Relaxed surfaces of Mo2N (Cmcm)

Miller indices refer to the conventional cell with roughly a = 2.9 Å, b = 4.9 Å, c = 10.2 Å. A slab's termination, or an adsorbate's site, needn't be the most stable one. Unless it was free, the lattice is the bulk crystal's, which may come from another functional.

A (001) slab (8 Mo and 4 N atoms), relaxed in r2SCAN:
12
Lattice="2.8347 0 0 -0.1662 5.0021 0 0 0 24.731" pbc="T T F"
N 1.457 0.637 7.638
Mo 0.057 1.63 8.576
Mo 1.32 4.089 8.746
Mo 1.298 0.915 10.949
Mo 2.634 3.439 10.976
N 2.705 1.764 12.372
N 1.205 4.265 12.359
Mo 1.3 0.938 13.755
Mo 2.633 3.416 13.782
Mo -0.014 1.588 15.985
Mo 1.391 4.131 16.155
N -0.043 3.139 17.093

A (001) slab with H added as an adsorbate (1 H, 32 Mo and 16 N atoms), relaxed in r2SCAN with the first 28 atoms held:
49
Lattice="5.5032 5.0021 0 -5.8356 5.0021 0 0 0 24.731" pbc="T T F"
N -4.378 5.64 6.388
N -1.544 5.64 6.388
N 1.291 5.64 6.388
N 4.126 5.64 6.388
Mo 0.057 1.63 7.326
Mo -2.944 6.632 7.326
Mo -0.109 6.632 7.326
Mo 2.726 6.632 7.326
Mo -4.349 4.089 7.496
Mo -1.515 4.089 7.496
Mo 1.32 4.089 7.496
Mo 4.155 4.089 7.496
Mo -3.035 3.439 9.726
Mo -0.2 3.439 9.726
Mo 2.634 3.439 9.726
Mo -4.537 5.917 9.699
Mo -1.703 5.917 9.699
Mo 1.132 5.917 9.699
Mo 3.967 5.917 9.699
Mo -0.367 8.441 9.726
N -0.129 1.764 11.122
N -4.465 4.265 11.109
N -1.63 4.265 11.109
N 1.205 4.265 11.109
N 4.039 4.265 11.109
N -3.13 6.766 11.122
N -0.296 6.766 11.122
N 2.539 6.766 11.122
Mo -0.208 3.412 12.542
Mo 2.633 3.416 12.522
Mo -4.543 5.929 12.517
Mo -1.697 5.948 12.506
Mo 1.143 5.938 12.492
Mo 3.962 5.931 12.495
Mo -0.365 8.414 12.543
Mo -3.033 3.414 12.552
Mo -3.103 6.42 14.644
Mo -0.121 6.524 14.73
Mo -0.151 1.536 14.795
Mo 2.666 6.575 14.778
Mo -4.324 4.072 14.924
Mo -1.468 4.114 14.897
Mo 1.353 4.082 14.874
Mo 4.185 4.051 14.905
N 2.739 3.006 15.913
N -2.911 3.121 15.89
N -0.048 3.08 15.874
N -0.303 8.033 15.866
H 2.714 2.801 16.914

A (001) slab with H added as an adsorbate (1 H, 32 Mo and 16 N atoms), relaxed in r2SCAN with the first 28 atoms held:
49
Lattice="5.5032 5.0021 0 -5.8356 5.0021 0 0 0 24.731" pbc="T T F"
N -4.378 5.64 6.388
N -1.544 5.64 6.388
N 1.291 5.64 6.388
N 4.126 5.64 6.388
Mo 0.057 1.63 7.326
Mo -2.944 6.632 7.326
Mo -0.109 6.632 7.326
Mo 2.726 6.632 7.326
Mo -4.349 4.089 7.496
Mo -1.515 4.089 7.496
Mo 1.32 4.089 7.496
Mo 4.155 4.089 7.496
Mo -3.035 3.439 9.726
Mo -0.2 3.439 9.726
Mo 2.634 3.439 9.726
Mo -4.537 5.917 9.699
Mo -1.703 5.917 9.699
Mo 1.132 5.917 9.699
Mo 3.967 5.917 9.699
Mo -0.367 8.441 9.726
N -0.129 1.764 11.122
N -4.465 4.265 11.109
N -1.63 4.265 11.109
N 1.205 4.265 11.109
N 4.039 4.265 11.109
N -3.13 6.766 11.122
N -0.296 6.766 11.122
N 2.539 6.766 11.122
Mo -3.028 3.422 12.542
Mo -0.205 3.424 12.527
Mo 2.628 3.414 12.53
Mo -4.538 5.937 12.501
Mo -1.696 5.943 12.499
Mo 1.144 5.938 12.514
Mo 3.969 5.933 12.502
Mo -0.37 8.428 12.527
Mo 0.059 1.702 14.735
Mo -0.22 6.658 14.718
Mo -2.962 6.685 14.769
Mo 2.778 6.722 14.768
Mo -4.257 4.226 14.927
Mo -1.4 4.155 14.942
Mo 4.285 4.209 14.858
Mo 1.476 4.272 14.869
N 2.85 3.234 15.838
H 1.3 5.963 15.783
N -0.156 8.228 15.831
N -2.885 3.29 15.901
N 0.043 3.27 15.85

A (001) slab with N added as an adsorbate (32 Mo and 17 N atoms), relaxed in r2SCAN with the first 28 atoms held:
49
Lattice="5.5032 5.0021 0 -5.8356 5.0021 0 0 0 24.731" pbc="T T F"
N -4.378 5.64 6.388
N -1.544 5.64 6.388
N 1.291 5.64 6.388
N 4.126 5.64 6.388
Mo 0.057 1.63 7.326
Mo -2.944 6.632 7.326
Mo -0.109 6.632 7.326
Mo 2.726 6.632 7.326
Mo -4.349 4.089 7.496
Mo -1.515 4.089 7.496
Mo 1.32 4.089 7.496
Mo 4.155 4.089 7.496
Mo -3.035 3.439 9.726
Mo -0.2 3.439 9.726
Mo 2.634 3.439 9.726
Mo -4.537 5.917 9.699
Mo -1.703 5.917 9.699
Mo 1.132 5.917 9.699
Mo 3.967 5.917 9.699
Mo -0.367 8.441 9.726
N -0.129 1.764 11.122
N -4.465 4.265 11.109
N -1.63 4.265 11.109
N 1.205 4.265 11.109
N 4.039 4.265 11.109
N -3.13 6.766 11.122
N -0.296 6.766 11.122
N 2.539 6.766 11.122
Mo -3.018 3.413 12.537
Mo -0.199 3.417 12.535
Mo 2.638 3.408 12.522
Mo -4.552 5.928 12.486
Mo -1.701 5.945 12.497
Mo 1.151 5.934 12.492
Mo 3.963 5.932 12.527
Mo -0.342 8.412 12.518
Mo -3.127 6.576 14.695
Mo -0.24 6.56 14.678
Mo -0.049 1.684 14.797
Mo 1.334 4.145 14.84
Mo 2.604 6.66 14.841
Mo -4.424 4.127 14.876
Mo -1.545 4.136 14.914
Mo 4.126 4.152 15.07
N 2.685 3.06 15.848
N -0.292 8.048 15.849
N -3.018 3.312 15.883
N -0.089 3.334 15.862
N 4.041 5.853 15.888

A (001) slab with N added as an adsorbate (32 Mo and 17 N atoms), relaxed in r2SCAN with the first 28 atoms held:
49
Lattice="5.5032 5.0021 0 -5.8356 5.0021 0 0 0 24.731" pbc="T T F"
N -4.378 5.64 6.388
N -1.544 5.64 6.388
N 1.291 5.64 6.388
N 4.126 5.64 6.388
Mo 0.057 1.63 7.326
Mo -2.944 6.632 7.326
Mo -0.109 6.632 7.326
Mo 2.726 6.632 7.326
Mo -4.349 4.089 7.496
Mo -1.515 4.089 7.496
Mo 1.32 4.089 7.496
Mo 4.155 4.089 7.496
Mo -3.035 3.439 9.726
Mo -0.2 3.439 9.726
Mo 2.634 3.439 9.726
Mo -4.537 5.917 9.699
Mo -1.703 5.917 9.699
Mo 1.132 5.917 9.699
Mo 3.967 5.917 9.699
Mo -0.367 8.441 9.726
N -0.129 1.764 11.122
N -4.465 4.265 11.109
N -1.63 4.265 11.109
N 1.205 4.265 11.109
N 4.039 4.265 11.109
N -3.13 6.766 11.122
N -0.296 6.766 11.122
N 2.539 6.766 11.122
Mo -3.021 3.421 12.532
Mo -0.199 3.405 12.527
Mo 2.637 3.423 12.522
Mo -4.557 5.927 12.532
Mo -1.713 5.936 12.466
Mo 1.151 5.936 12.474
Mo 3.982 5.925 12.53
Mo -0.352 8.39 12.575
Mo -3.079 6.499 14.601
Mo -0.274 6.511 14.745
Mo 2.551 6.527 14.653
Mo 1.316 4.078 14.827
Mo -0.119 1.665 14.928
Mo -1.611 4.071 14.877
Mo 4.119 4.062 15.032
Mo -4.444 4.062 15.052
N 2.697 3.034 15.784
N -3.025 3.072 15.837
N -0.154 3.317 15.895
N -0.018 0.155 15.961
N -0.358 7.739 16.015
